Relaxed surfaces of NiZnGe2Mg2 (P-4m2)

Miller indices refer to the conventional cell with roughly a = 3.9 Å, c = 6.2 Å. A slab's termination, or an adsorbate's site, needn't be the most stable one. Unless it was free, the lattice is the bulk crystal's, which may come from another functional.

A (001) slab (4 Ge, 4 Mg, 2 Ni and 2 Zn atoms), relaxed in PBEsol:
12
Lattice="3.9146 0 0 0 3.9146 0 0 0 24.8726" pbc="T T F"
Mg 0 1.957 7.221
Ge 1.957 0 7.571
Ni 0 0 9.249
Zn 1.957 1.957 9.243
Ge 0 1.957 10.806
Mg 1.957 0 11.331
Mg 0 1.957 13.541
Ge 1.957 0 14.067
Ni 0 0 15.624
Zn 1.957 1.957 15.63
Ge 0 1.957 17.301
Mg 1.957 0 17.652

A (111) slab (10 Ge, 10 Mg, 5 Ni and 5 Zn atoms), relaxed in PBEsol:
30
Lattice="5.5361 0 0 2.7681 6.9429 0 0 0 25.7747" pbc="T T F"
Ge 1.486 0.796 7.136
Mg 4.188 1.318 7.452
Zn 2.749 5.847 7.727
Ni 5.505 5.952 8.047
Mg 1.359 3.401 8.15
Ge 4.13 3.91 8.332
Ge 6.974 6.662 9.767
Mg 1.387 0.304 9.942
Zn 5.469 4.725 10.33
Ni 2.791 4.728 10.417
Mg 4.135 2.282 10.737
Ge 1.376 2.802 10.963
Ge 4.153 5.625 12.266
Mg 6.904 6.063 12.51
Zn 2.773 3.632 12.887
Ni 5.505 3.632 12.887
Mg 1.367 1.201 13.265
Ge 4.153 1.639 13.508
Ge 6.913 4.462 14.812
Mg 4.135 4.982 15.038
Ni 2.791 2.536 15.357
Zn 5.469 2.54 15.445
Mg 4.155 0.017 15.833
Ge 1.438 0.602 16.008
Ge 4.13 3.354 17.443
Mg 6.895 3.863 17.624
Ni 5.505 1.312 17.728
Zn 2.749 1.417 18.047
Mg 4.188 5.947 18.322
Ge 7.022 6.468 18.638

A (100) slab (16 Ge, 16 Mg, 8 Ni and 8 Zn atoms), relaxed in PBEsol:
48
Lattice="3.9146 0 0 0 12.7345 0 0 0 29.9785" pbc="T T F"
Ge 0 11.117 7.28
Mg 0 8.481 7.543
Zn 1.957 12.544 7.511
Ge 1.957 1.754 8.947
Ge 1.957 7.385 8.861
Ni 0 0.122 9.096
Mg 1.957 4.458 9.157
Mg 1.957 10.355 9.222
Ni 0 6.362 9.513
Zn 1.957 0.094 10.886
Mg 0 2.101 11.004
Ge 0 11.243 10.979
Mg 0 8.486 11.067
Ge 0 4.754 11.211
Zn 1.957 6.387 11.253
Ge 1.957 1.504 12.977
Ni 0 6.464 13.044
Mg 1.957 10.758 12.979
Ni 0 12.725 12.987
Mg 1.957 4.224 13.11
Ge 1.957 8.06 13.089
Mg 0 2.131 14.924
Zn 1.957 0.047 15.023
Ge 0 4.867 15.014
Zn 1.957 6.414 14.955
Ge 0 11.234 14.965
Mg 0 8.498 15.055
Ni 0 0.097 16.934
Ge 1.957 1.692 16.889
Mg 1.957 10.591 16.868
Mg 1.957 4.391 16.999
Ni 0 6.358 16.991
Ge 1.957 7.871 17.001
Zn 1.957 0.019 18.725
Ge 0 11.121 18.768
Mg 0 2.119 18.911
Ge 0 4.876 19
Mg 0 8.468 18.975
Zn 1.957 6.461 19.092
Ni 0 12.729 20.466
Mg 1.957 3.988 20.757
Mg 1.957 10.825 20.821
Ni 0 6.489 20.883
Ge 1.957 8.122 21.032
Ge 1.957 1.017 21.118
Mg 0 2.113 22.436
Zn 1.957 6.177 22.468
Ge 0 4.75 22.699

A (112) slab (10 Ge, 10 Mg, 5 Ni and 5 Zn atoms), relaxed in PBEsol:
30
Lattice="5.5361 0 0 0 8.4374 0 0 0 23.3329" pbc="T T F"
Zn 2.673 4.991 7.087
Ge 4.251 6.874 7.29
Mg 1.371 2.593 7.371
Ge 4.108 2.992 7.55
Ni 0.013 4.921 7.608
Mg 1.41 7.283 7.826
Mg 4.119 0.523 9.047
Ge 1.471 4.923 9.476
Ge 1.366 0.92 9.583
Zn 5.459 2.95 9.728
Ni 2.822 2.914 9.778
Mg 4.156 5.439 9.795
Mg 1.381 7.087 11.25
Ge 4.161 7.479 11.537
Zn 2.807 1.173 11.666
Ni 5.491 1.173 11.666
Ge 4.161 3.304 11.796
Mg 1.381 3.695 12.083
Mg 4.156 5.344 13.538
Zn 5.459 7.832 13.605
Ni 2.822 7.868 13.555
Ge 1.366 1.425 13.75
Ge 1.471 5.859 13.857
Mg 4.119 1.822 14.285
Mg 1.41 3.5 15.507
Ni 0.013 5.861 15.725
Ge 4.108 7.79 15.783
Ge 4.251 3.909 16.043
Mg 1.371 8.19 15.962
Zn 2.673 5.792 16.246
